Relaxed structures from a DFT study of Si(CH3)(CHCH2) adsorbed on Al-terminated θ-CuAl2(001)

They can include metastable forms and reference structures, such as a clean host or a free molecule. Learned potentials proposed many of the starting structures, and made any amorphous part.

A slab (Al64C3Cu24H6Si), relaxed in rev-vdW-DF2 with the first 48 atoms held:
98
Lattice="12.0884 0 0 0 12.0884 0 0 0 25" pbc="T T F"
Al 3.979 0.957 6
Al 10.023 0.957 6
Al 0.957 2.065 6
Al 7.001 2.065 6
Al 5.088 3.979 6
Al 11.132 3.979 6
Al 2.065 5.088 6
Al 8.11 5.088 6
Al 3.979 7.001 6
Al 10.023 7.001 6
Al 0.957 8.11 6
Al 7.001 8.11 6
Al 5.088 10.023 6
Al 11.132 10.023 6
Al 2.065 11.132 6
Al 8.11 11.132 6
Cu 0 0 7.218
Cu 6.044 0 7.218
Cu 3.022 3.022 7.218
Cu 9.066 3.022 7.218
Cu 0 6.044 7.218
Cu 6.044 6.044 7.218
Cu 3.022 9.066 7.218
Cu 9.066 9.066 7.218
Al 2.065 0.957 8.435
Al 8.11 0.957 8.435
Al 5.088 2.065 8.435
Al 11.132 2.065 8.435
Al 0.957 3.979 8.435
Al 7.001 3.979 8.435
Al 3.979 5.088 8.435
Al 10.023 5.088 8.435
Al 2.065 7.001 8.435
Al 8.11 7.001 8.435
Al 5.088 8.11 8.435
Al 11.132 8.11 8.435
Al 0.957 10.023 8.435
Al 7.001 10.023 8.435
Al 3.979 11.132 8.435
Al 10.023 11.132 8.435
Cu 0 0 9.653
Cu 6.044 0 9.653
Cu 3.022 3.022 9.653
Cu 9.066 3.022 9.653
Cu 0 6.044 9.653
Cu 6.044 6.044 9.653
Cu 3.022 9.066 9.653
Cu 9.066 9.066 9.653
Al 3.994 0.967 10.808
Al 10 0.964 10.799
Al 0.95 2.076 10.816
Al 11.138 3.955 10.811
Al 2.093 5.069 10.818
Al 8.078 5.054 10.826
Al 3.978 6.967 10.807
Al 9.998 6.971 10.8
Al 6.989 8.126 10.789
Al 5.097 10.003 10.79
Al 2.077 11.138 10.806
Al 8.107 11.163 10.809
Al 5.092 3.98 10.935
Al 0.952 8.103 10.851
Al 11.128 10.024 10.86
Al 6.986 2.066 10.958
Cu 0.034 6.037 12.127
Cu 6.054 6.063 12.091
Cu 3.008 9.014 12.123
Cu 9.073 9.101 12.128
Cu 6.033 12.082 12.102
Cu 12.06 12.078 12.126
Cu 3.057 3 12.152
Cu 9.033 3.002 12.156
Al 2.05 0.877 13.085
Al 11.135 2.071 13.129
Al 0.933 3.929 13.116
Al 10.06 5.129 13.096
Al 2.265 6.784 13.058
Al 8.152 7.04 13.082
Al 5.095 8.101 13.131
Al 11.161 8.127 13.113
Al 0.919 9.981 13.115
Al 6.953 9.987 13.099
Al 3.949 11.058 13.09
Al 9.81 11.367 13.051
Al 4.721 1.65 13.447
Al 7.407 4.381 13.431
Al 7.904 1.108 13.535
Al 4.137 4.932 13.485
C 5.597 2.056 15.202
Si 5.706 3.943 15.153
C 6.968 1.354 15.315
H 6.841 0.316 15.682
H 4.894 1.756 16.006
H 7.643 1.856 16.035
H 6.152 5.821 16.763
C 5.97 4.74 16.856
H 6.831 4.284 17.369
H 5.077 4.593 17.483

A slab (Al64C3Cu24H6Si), relaxed in rev-vdW-DF2 with the first 48 atoms held:
98
Lattice="12.0884 0 0 0 12.0884 0 0 0 25" pbc="T T F"
Al 3.979 0.957 6
Al 10.023 0.957 6
Al 0.957 2.065 6
Al 7.001 2.065 6
Al 5.088 3.979 6
Al 11.132 3.979 6
Al 2.065 5.088 6
Al 8.11 5.088 6
Al 3.979 7.001 6
Al 10.023 7.001 6
Al 0.957 8.11 6
Al 7.001 8.11 6
Al 5.088 10.023 6
Al 11.132 10.023 6
Al 2.065 11.132 6
Al 8.11 11.132 6
Cu 0 0 7.218
Cu 6.044 0 7.218
Cu 3.022 3.022 7.218
Cu 9.066 3.022 7.218
Cu 0 6.044 7.218
Cu 6.044 6.044 7.218
Cu 3.022 9.066 7.218
Cu 9.066 9.066 7.218
Al 2.065 0.957 8.435
Al 8.11 0.957 8.435
Al 5.088 2.065 8.435
Al 11.132 2.065 8.435
Al 0.957 3.979 8.435
Al 7.001 3.979 8.435
Al 3.979 5.088 8.435
Al 10.023 5.088 8.435
Al 2.065 7.001 8.435
Al 8.11 7.001 8.435
Al 5.088 8.11 8.435
Al 11.132 8.11 8.435
Al 0.957 10.023 8.435
Al 7.001 10.023 8.435
Al 3.979 11.132 8.435
Al 10.023 11.132 8.435
Cu 0 0 9.653
Cu 6.044 0 9.653
Cu 3.022 3.022 9.653
Cu 9.066 3.022 9.653
Cu 0 6.044 9.653
Cu 6.044 6.044 9.653
Cu 3.022 9.066 9.653
Cu 9.066 9.066 9.653
Al 10.016 0.959 10.82
Al 0.992 2.025 10.83
Al 6.999 2.081 10.796
Al 11.188 3.95 10.782
Al 5.122 3.989 10.809
Al 2.093 5.109 10.776
Al 8.137 5.121 10.81
Al 3.976 7.001 10.825
Al 10.024 7.012 10.803
Al 0.944 8.109 10.798
Al 6.969 8.153 10.814
Al 5.066 10.04 10.821
Al 8.097 11.172 10.773
Al 3.91 0.91 10.86
Al 11.158 10.02 10.895
Al 2.029 11.101 10.933
Cu 5.978 0.025 12.099
Cu 9.08 3.041 12.114
Cu 3.082 3.067 12.094
Cu 12.08 6.035 12.08
Cu 6.063 6.077 12.123
Cu 3.026 9.038 12.122
Cu 9.04 9.094 12.113
Cu 12.074 0.015 12.26
Al 5.197 2.189 13.039
Al 11.19 2.247 13.046
Al 9.79 11.268 13.012
Al 7.043 4.025 13.131
Al 1.034 4.139 13.149
Al 3.989 5.149 13.11
Al 10 5.127 13.09
Al 2.075 6.936 13.115
Al 8.147 6.994 13.1
Al 5.155 8.173 13.102
Al 6.977 10.075 13.11
Al 7.989 1.049 13.169
Al 10.987 7.971 13.184
Al 0.927 9.611 13.236
Al 4.002 11.046 13.188
Al 1.788 1.564 13.428
Si 0.562 11.543 14.614
C 2.104 0.447 15.044
C 3.444 11.778 14.98
H 4.273 0.36 15.281
H 3.46 10.927 15.689
H 10.446 11.132 15.813
H 1.957 1.002 15.987
C 11.353 11.731 15.984
H 11.049 0.693 16.113
H 11.818 11.391 16.925

A slab (Al64C3Cu24H6Si), relaxed in rev-vdW-DF2 with the first 48 atoms held:
98
Lattice="12.0884 0 0 0 12.0884 0 0 0 25" pbc="T T F"
Al 3.979 0.957 6
Al 10.023 0.957 6
Al 0.957 2.065 6
Al 7.001 2.065 6
Al 5.088 3.979 6
Al 11.132 3.979 6
Al 2.065 5.088 6
Al 8.11 5.088 6
Al 3.979 7.001 6
Al 10.023 7.001 6
Al 0.957 8.11 6
Al 7.001 8.11 6
Al 5.088 10.023 6
Al 11.132 10.023 6
Al 2.065 11.132 6
Al 8.11 11.132 6
Cu 0 0 7.218
Cu 6.044 0 7.218
Cu 3.022 3.022 7.218
Cu 9.066 3.022 7.218
Cu 0 6.044 7.218
Cu 6.044 6.044 7.218
Cu 3.022 9.066 7.218
Cu 9.066 9.066 7.218
Al 2.065 0.957 8.435
Al 8.11 0.957 8.435
Al 5.088 2.065 8.435
Al 11.132 2.065 8.435
Al 0.957 3.979 8.435
Al 7.001 3.979 8.435
Al 3.979 5.088 8.435
Al 10.023 5.088 8.435
Al 2.065 7.001 8.435
Al 8.11 7.001 8.435
Al 5.088 8.11 8.435
Al 11.132 8.11 8.435
Al 0.957 10.023 8.435
Al 7.001 10.023 8.435
Al 3.979 11.132 8.435
Al 10.023 11.132 8.435
Cu 0 0 9.653
Cu 6.044 0 9.653
Cu 3.022 3.022 9.653
Cu 9.066 3.022 9.653
Cu 0 6.044 9.653
Cu 6.044 6.044 9.653
Cu 3.022 9.066 9.653
Cu 9.066 9.066 9.653
Al 10.01 0.95 10.811
Al 0.983 2.027 10.82
Al 6.951 2.11 10.792
Al 11.175 3.952 10.806
Al 2.112 5.097 10.757
Al 8.087 5.087 10.826
Al 3.985 7.009 10.782
Al 10 6.975 10.799
Al 6.952 8.132 10.817
Al 5.044 10.046 10.843
Al 11.148 9.996 10.814
Al 8.12 11.15 10.8
Al 3.972 0.93 10.892
Al 5.033 3.993 10.946
Al 0.987 8.089 10.891
Al 2.081 11.147 10.876
Cu 3.027 2.971 12.077
Cu 9.085 3.048 12.117
Cu 0.053 6.04 12.13
Cu 9.036 9.059 12.112
Cu 6.054 12.082 12.087
Cu 12.064 12.077 12.125
Cu 5.968 6.034 12.188
Cu 2.995 9.066 12.184
Al 2.409 6.683 13.046
Al 8.106 0.98 13.108
Al 11.131 2.123 13.092
Al 6.968 3.922 13.061
Al 0.988 3.99 13.086
Al 10.012 5.155 13.085
Al 8.109 6.966 13.093
Al 11.098 8.088 13.12
Al 5.102 8.154 13.132
Al 0.837 9.952 13.103
Al 6.976 10.014 13.104
Al 9.936 11.172 13.087
Al 5.154 1.965 13.255
Al 4.109 11.027 13.308
Al 1.663 1.282 13.387
Al 4.09 4.626 13.694
Si 3.281 0.573 15.072
C 4.524 1.991 15.165
C 4.105 3.461 15.413
H 5.372 1.689 15.806
H 3.067 3.554 15.784
H 4.758 3.928 16.168
H 2.017 11.062 16.537
C 2.721 11.888 16.713
H 2.224 0.557 17.339
H 3.585 11.494 17.27

A slab (Al64C3Cu24H6Si), relaxed in rev-vdW-DF2 with the first 48 atoms held:
98
Lattice="12.0884 0 0 0 12.0884 0 0 0 25" pbc="T T F"
Al 3.979 0.957 6
Al 10.023 0.957 6
Al 0.957 2.065 6
Al 7.001 2.065 6
Al 5.088 3.979 6
Al 11.132 3.979 6
Al 2.065 5.088 6
Al 8.11 5.088 6
Al 3.979 7.001 6
Al 10.023 7.001 6
Al 0.957 8.11 6
Al 7.001 8.11 6
Al 5.088 10.023 6
Al 11.132 10.023 6
Al 2.065 11.132 6
Al 8.11 11.132 6
Cu 0 0 7.218
Cu 6.044 0 7.218
Cu 3.022 3.022 7.218
Cu 9.066 3.022 7.218
Cu 0 6.044 7.218
Cu 6.044 6.044 7.218
Cu 3.022 9.066 7.218
Cu 9.066 9.066 7.218
Al 2.065 0.957 8.435
Al 8.11 0.957 8.435
Al 5.088 2.065 8.435
Al 11.132 2.065 8.435
Al 0.957 3.979 8.435
Al 7.001 3.979 8.435
Al 3.979 5.088 8.435
Al 10.023 5.088 8.435
Al 2.065 7.001 8.435
Al 8.11 7.001 8.435
Al 5.088 8.11 8.435
Al 11.132 8.11 8.435
Al 0.957 10.023 8.435
Al 7.001 10.023 8.435
Al 3.979 11.132 8.435
Al 10.023 11.132 8.435
Cu 0 0 9.653
Cu 6.044 0 9.653
Cu 3.022 3.022 9.653
Cu 9.066 3.022 9.653
Cu 0 6.044 9.653
Cu 6.044 6.044 9.653
Cu 3.022 9.066 9.653
Cu 9.066 9.066 9.653
Al 6.995 8.143 10.747
Al 9.987 0.943 10.785
Al 5.095 3.944 10.762
Al 11.142 3.965 10.83
Al 2.073 5.07 10.829
Al 8.101 5.112 10.825
Al 3.976 6.98 10.824
Al 10.004 7.027 10.832
Al 0.949 8.136 10.819
Al 11.125 10.046 10.842
Al 2.103 11.145 10.766
Al 4.014 0.953 10.852
Al 6.989 2.029 10.871
Al 0.963 2.051 10.85
Al 5.091 10.045 10.874
Al 8.069 11.135 10.896
Cu 0.017 0.005 12.126
Cu 9.037 3.087 12.123
Cu 6.037 6.016 12.112
Cu 12.079 6.051 12.14
Cu 3.077 9.045 12.131
Cu 6.03 12.047 12.075
Cu 3.034 2.946 12.167
Cu 9.054 9.143 12.176
Al 6.773 3.828 13.026
Al 5.329 8.22 12.987
Al 2.226 0.72 13.052
Al 11.08 2.062 13.134
Al 0.884 3.904 13.103
Al 3.987 5.021 13.135
Al 9.893 5.251 13.076
Al 2.145 6.912 13.081
Al 11.228 8.214 13.09
Al 1.048 10.051 13.141
Al 9.939 11.313 13.064
Al 8.02 7.128 13.174
Al 8.085 1.167 13.354
Al 4.919 1.784 13.478
Al 4.123 10.927 13.536
Al 7.141 10.261 13.556
Si 6.484 0.796 15.187
C 6.387 10.984 15.317
C 4.914 10.532 15.362
H 4.809 9.461 15.618
H 4.324 11.098 16.111
H 6.971 10.665 16.204
H 6.666 2.694 16.828
C 6.632 1.598 16.903
H 7.553 1.255 17.4
H 5.777 1.317 17.537
